Relaxed crystal structures

Ta3O6(BO3) (Imma), relaxed in HSE06:
{"group": "Imma", "cell": {"a": 13.934, "b": 3.831, "c": 13.159}, "sites": [["Ta", "4e", 0, 0.25, 0.1001], ["Ta", "8i", 0.2724, 0.25, 0.1055], ["B", "4e", 0, 0.25, 0.345], ["O", "4c", 0.25, 0.25, 0.25], ["O", "4e", 0, 0.25, 0.935], ["O", "8i", 0.2786, 0.25, 0.9352], ["O", "8i", 0.1382, 0.25, 0.0891], ["O", "8i", 0.4127, 0.25, 0.111], ["O", "4e", 0, 0.25, 0.2394]]}

Ti2Ta2O9 (Cmmm), relaxed in HSE06:
{"group": "Cmmm", "cell": {"a": 3.845, "b": 22.554, "c": 3.783}, "sites": [["Ta", "4i", 0, 0.0845, 0], ["Ti", "4j", 0, 0.1992, 0.5], ["O", "2a", 0, 0, 0], ["O", "4i", 0, 0.4146, 0], ["O", "4j", 0, 0.1084, 0.5], ["O", "4i", 0, 0.1802, 0], ["O", "4j", 0, 0.284, 0.5]]}

Ti2Ta2O9 (C2/m), relaxed in HSE06:
{"group": "C2/m", "cell": {"a": 22.531, "b": 3.844, "c": 3.794, "beta": 89.98}, "sites": [["Ta", "4i", 0.0845, 0, 0], ["Ti", "4i", 0.1993, 0, 0.5194], ["O", "2a", 0, 0, 0], ["O", "4i", 0.4145, 0, -0.0002], ["O", "4i", 0.1083, 0, 0.4997], ["O", "4i", 0.1803, 0, -0.0031], ["O", "4i", 0.2842, 0, 0.5052]]}

Zr2Ta2O9 (Cmmm), relaxed in HSE06:
{"group": "Cmmm", "cell": {"a": 3.891, "b": 23.864, "c": 3.91}, "sites": [["Ta", "4i", 0, 0.0796, 0], ["Zr", "4j", 0, 0.1923, 0.5], ["O", "2a", 0, 0, 0], ["O", "4i", 0, 0.418, 0], ["O", "4j", 0, 0.0992, 0.5], ["O", "4i", 0, 0.1685, 0], ["O", "4j", 0, 0.2827, 0.5]]}

Zr2Ta2O9 (Pm), relaxed in HSE06:
{"group": "Pm", "cell": {"a": 23.806, "b": 3.906, "c": 3.916, "beta": 89.63}, "sites": [["Ta", "1a", 0.0555, 0, 0.035], ["Ta", "1a", 0.2147, 0, 0.0302], ["Ta", "1b", 0.9444, 0.5, 0.0395], ["Ta", "1b", 0.7852, 0.5, 0.0473], ["Zr", "1b", 0.3273, 0.5, 0.9739], ["Zr", "1b", 0.4422, 0.5, 0.4711], ["Zr", "1a", 0.6726, 0, 0.9994], ["Zr", "1a", 0.5576, 0, 0.5043], ["O", "1b", 0.0354, 0.5, 0.0071], ["O", "1a", 0.0543, 0, 0.5049], ["O", "1a", 0.135, 0, 0.9983], ["O", "1a", 0.217, 0, 0.5001], ["O", "1b", 0.2342, 0.5, 0.9985], ["O", "1a", 0.3035, 0, 0.984], ["O", "1b", 0.3517, 0.5, 0.4741], ["O", "1b", 0.4179, 0.5, 0.9708], ["O", "1a", 0.4667, 0, 0.4546], ["O", "1a", 0.9645, 0, 0.01], ["O", "1b", 0.9456, 0.5, 0.5093], ["O", "1b", 0.8649, 0.5, 0.0091], ["O", "1b", 0.7829, 0.5, 0.5173], ["O", "1a", 0.7657, 0, 0.017], ["O", "1b", 0.6964, 0.5, 0.0081], ["O", "1a", 0.6482, 0, 0.5017], ["O", "1a", 0.582, 0, 0.0047], ["O", "1b", 0.5331, 0.5, 0.521]]}

Hf2Ta2O9 (Pma2), relaxed in r2SCAN:
{"group": "Pma2", "cell": {"a": 3.909, "b": 23.663, "c": 3.918}, "sites": [["Hf", "2c", 0.25, 0.0573, 0], ["Hf", "2c", 0.25, 0.1712, 0.4991], ["Ta", "2c", 0.25, 0.5559, 0.5446], ["Ta", "2c", 0.25, 0.7163, 0.5488], ["O", "2c", 0.25, 0.0808, 0.5], ["O", "2c", 0.25, 0.1478, 0.0001], ["O", "2c", 0.25, 0.264, 0.5188], ["O", "2c", 0.25, 0.464, 0.5185], ["O", "2c", 0.25, 0.5544, 0.0182], ["O", "2c", 0.25, 0.636, 0.5147], ["O", "2c", 0.25, 0.7184, 0.0208], ["O", "2c", 0.25, 0.8058, 0.5072], ["O", "2c", 0.25, 0.9663, 0.0001]]}

HfZrTa2O9 (Pm), relaxed in HSE06:
{"group": "Pm", "cell": {"a": 23.74, "b": 3.905, "c": 3.916, "beta": 89.5}, "sites": [["Ta", "1a", 0.0557, 0, 0.031], ["Ta", "1a", 0.2153, 0, 0.0243], ["Ta", "1b", 0.9443, 0.5, 0.0374], ["Ta", "1b", 0.7846, 0.5, 0.0486], ["Hf", "1b", 0.3276, 0.5, 0.9672], ["Zr", "1b", 0.4422, 0.5, 0.4629], ["Hf", "1a", 0.6724, 0, 0.0032], ["Zr", "1a", 0.5578, 0, 0.5093], ["O", "1b", 0.0355, 0.5, 0.0036], ["O", "1a", 0.0545, 0, 0.5011], ["O", "1a", 0.1354, 0, 0.9932], ["O", "1a", 0.2173, 0, 0.494], ["O", "1b", 0.2351, 0.5, 0.9922], ["O", "1a", 0.3043, 0, 0.9765], ["O", "1b", 0.3514, 0.5, 0.4669], ["O", "1b", 0.4176, 0.5, 0.9625], ["O", "1a", 0.467, 0, 0.4413], ["O", "1a", 0.9644, 0, 0.0076], ["O", "1b", 0.9455, 0.5, 0.5074], ["O", "1b", 0.8645, 0.5, 0.0084], ["O", "1b", 0.7827, 0.5, 0.5185], ["O", "1a", 0.7648, 0, 0.0185], ["O", "1b", 0.6957, 0.5, 0.0103], ["O", "1a", 0.6486, 0, 0.5055], ["O", "1a", 0.5824, 0, 0.0098], ["O", "1b", 0.533, 0.5, 0.5311]]}

Hf4Zr2Ta6O27 (Amm2), relaxed in HSE06:
{"group": "Amm2", "cell": {"a": 3.907, "b": 71.193, "c": 3.914}, "sites": [["Ta", "4d", 0, 0.0266, 0.0321], ["Ta", "4e", 0.5, 0.0637, 0.032], ["Ta", "4e", 0.5, 0.117, 0.034], ["Hf", "4d", 0, 0.1544, 0.9835], ["Zr", "4d", 0, 0.1926, 0.4841], ["Hf", "4e", 0.5, 0.231, 0.479], ["O", "2a", 0, 0, 0.9987], ["O", "4d", 0, 0.027, 0.5024], ["O", "4e", 0.5, 0.0333, 0.0037], ["O", "4d", 0, 0.057, 0.0038], ["O", "4e", 0.5, 0.0633, 0.5024], ["O", "4e", 0.5, 0.0903, 0.9989], ["O", "4e", 0.5, 0.1176, 0.5042], ["O", "4d", 0, 0.1235, 0.0034], ["O", "4e", 0.5, 0.1466, 0.9917], ["O", "4d", 0, 0.1623, 0.4844], ["O", "4d", 0, 0.1844, 0.9844], ["O", "4e", 0.5, 0.2008, 0.4863], ["O", "4d", 0, 0.2231, 0.4769], ["O", "4e", 0.5, 0.2388, 0.9788]]}

HfZrTa2O9 (Pm), relaxed in r2SCAN:
{"group": "Pm", "cell": {"a": 23.778, "b": 3.903, "c": 3.919, "beta": 89.18}, "sites": [["Ta", "1a", 0.0557, 0, 0.029], ["Ta", "1a", 0.2153, 0, 0.0192], ["Ta", "1b", 0.9442, 0.5, 0.0388], ["Ta", "1b", 0.7845, 0.5, 0.0565], ["Hf", "1b", 0.3275, 0.5, 0.9594], ["Zr", "1b", 0.4421, 0.5, 0.4515], ["Hf", "1a", 0.6724, 0, 0.0157], ["Zr", "1a", 0.5577, 0, 0.5256], ["O", "1b", 0.0357, 0.5, 0.0042], ["O", "1a", 0.0541, 0, 0.5023], ["O", "1a", 0.1354, 0, 0.9918], ["O", "1a", 0.2174, 0, 0.4908], ["O", "1b", 0.235, 0.5, 0.9872], ["O", "1a", 0.3045, 0, 0.9695], ["O", "1b", 0.351, 0.5, 0.4583], ["O", "1b", 0.4172, 0.5, 0.9513], ["O", "1a", 0.4676, 0, 0.4181], ["O", "1a", 0.9642, 0, 0.0104], ["O", "1b", 0.9457, 0.5, 0.5118], ["O", "1b", 0.8644, 0.5, 0.0153], ["O", "1b", 0.7825, 0.5, 0.5284], ["O", "1a", 0.7649, 0, 0.0276], ["O", "1b", 0.6954, 0.5, 0.0224], ["O", "1a", 0.6489, 0, 0.519], ["O", "1a", 0.5827, 0, 0.0258], ["O", "1b", 0.5322, 0.5, 0.5591]]}

HfZrTa2O9 (Pm), relaxed in HSE06:
{"group": "Pm", "cell": {"a": 11.999, "b": 3.909, "c": 3.925, "beta": 99.39}, "sites": [["Ta", "1a", 0.1601, 0, 0.11], ["Ta", "1a", 0.8398, 0, 0.9495], ["Hf", "1b", 0.3848, 0.5, 0.1668], ["Zr", "1b", 0.6135, 0.5, 0.7806], ["O", "1a", -0.0001, 0, 0.9922], ["O", "1a", 0.1638, 0, 0.5794], ["O", "1b", 0.1995, 0.5, 0.0966], ["O", "1a", 0.3383, 0, 0.1524], ["O", "1b", 0.4322, 0.5, 0.6916], ["O", "1b", 0.5646, 0.5, 0.2576], ["O", "1a", 0.6614, 0, 0.8147], ["O", "1b", 0.8007, 0.5, 0.8972], ["O", "1a", 0.8353, 0, 0.4152]]}

HfZrTa2O9 (C2/m), relaxed in HSE06:
{"group": "C2/m", "cell": {"a": 13.051, "b": 3.895, "c": 14.603, "beta": 97.7}, "sites": [["Ta", "4i", 0.3757, 0, 0.1361], ["Ta", "4i", 0.6665, 0, 0.1297], ["Hf", "4i", 0.4166, 0, 0.403], ["Zr", "4i", 0.7101, 0, 0.3974], ["O", "4i", 0.6526, 0, -0.0003], ["O", "4i", 0.5197, 0, 0.1269], ["O", "4i", 0.2066, 0, 0.1352], ["O", "4i", 0.8353, 0, 0.1351], ["O", "4i", 0.402, 0, 0.2662], ["O", "4i", 0.6788, 0, 0.2657], ["O", "4i", 0.5695, 0, 0.4426], ["O", "4i", 0.8752, 0, 0.4052], ["O", "4i", 0.2522, 0, 0.4315]]}
